Relaxed structures: W(110) on Li2O(111) (antifluorite structure)

The metal film is strained to fit the substrate, and the learned potential PET-MAD placed it. DFT then relaxed the substrate's upper half and the film's two nearest planes, with the rest of the film rigid.

The substrate's slab alone (40 Li and 20 O atoms), relaxed in r2SCAN+rVV10:
60
Lattice="4.8386 2.7936 0 -6.4515 5.5872 0 0 0 29.5885" pbc="T T F"
Li -0.005 1.859 5.5
Li 3.221 1.859 5.5
Li -4.843 4.652 5.5
Li -1.618 4.652 5.5
Li 1.608 4.652 5.5
O -3.229 3.721 6.133
O -0.004 3.721 6.133
O 3.222 3.721 6.133
O -4.842 6.515 6.133
O -1.616 6.515 6.133
Li -1.617 2.791 6.797
Li 1.608 2.791 6.797
Li 4.834 2.791 6.797
Li -3.23 5.585 6.797
Li -0.005 5.585 6.797
Li -3.226 3.723 8.118
Li 0 3.723 8.118
Li 3.226 3.723 8.118
Li -4.839 6.516 8.118
Li -1.613 6.516 8.118
O 0.002 0 8.782
O -1.611 2.794 8.782
O 1.615 2.794 8.782
O -3.224 5.588 8.782
O 0.002 5.588 8.782
Li 0 1.862 9.442
Li 3.226 1.862 9.442
Li -4.839 4.656 9.442
Li -1.613 4.656 9.442
Li 1.613 4.656 9.442
Li 0 0 10.759
Li -1.613 2.794 10.759
Li 1.613 2.794 10.759
Li -3.226 5.587 10.759
Li 0 5.587 10.759
O 0.002 1.863 11.419
O -4.836 4.656 11.419
O -1.611 4.656 11.419
O 1.615 4.656 11.419
O -3.224 7.45 11.419
Li 1.614 0.934 12.083
Li -3.225 3.727 12.083
Li 0.001 3.727 12.083
Li 3.227 3.727 12.083
Li -1.612 6.521 12.083
Li -0.002 1.865 13.407
Li 3.223 1.865 13.407
Li -4.841 4.658 13.407
Li -1.615 4.658 13.407
Li 1.611 4.658 13.407
O 1.613 0.936 14.068
O -3.226 3.729 14.068
O 0 3.729 14.068
O 3.226 3.729 14.068
O -1.613 6.523 14.068
Li 0 0.003 14.705
Li -1.613 2.797 14.705
Li 1.613 2.797 14.705
Li -3.226 5.59 14.705
Li 0 5.59 14.705

The strained film alone (24 W atoms), relaxed in r2SCAN+rVV10:
24
Lattice="4.8386 2.7936 0 -6.4515 5.5872 0 0 0 29.5885" pbc="T T F"
W 0.245 2.278 17.128
W 2.665 3.675 17.128
W -1.905 4.141 17.128
W 0.514 5.538 17.128
W -4.056 6.003 17.128
W -1.636 7.4 17.128
W 0.111 0.649 19.218
W 2.53 2.046 19.218
W -2.04 2.511 19.218
W 0.379 3.908 19.218
W -4.19 4.374 19.218
W -1.771 5.77 19.218
W 0.245 2.278 21.416
W 2.664 3.675 21.416
W -1.905 4.141 21.416
W 0.514 5.538 21.416
W -4.056 6.003 21.416
W -1.637 7.4 21.416
W 0.111 0.649 23.652
W 2.53 2.046 23.652
W -2.04 2.511 23.652
W 0.379 3.908 23.652
W -4.19 4.374 23.652
W -1.771 5.771 23.652
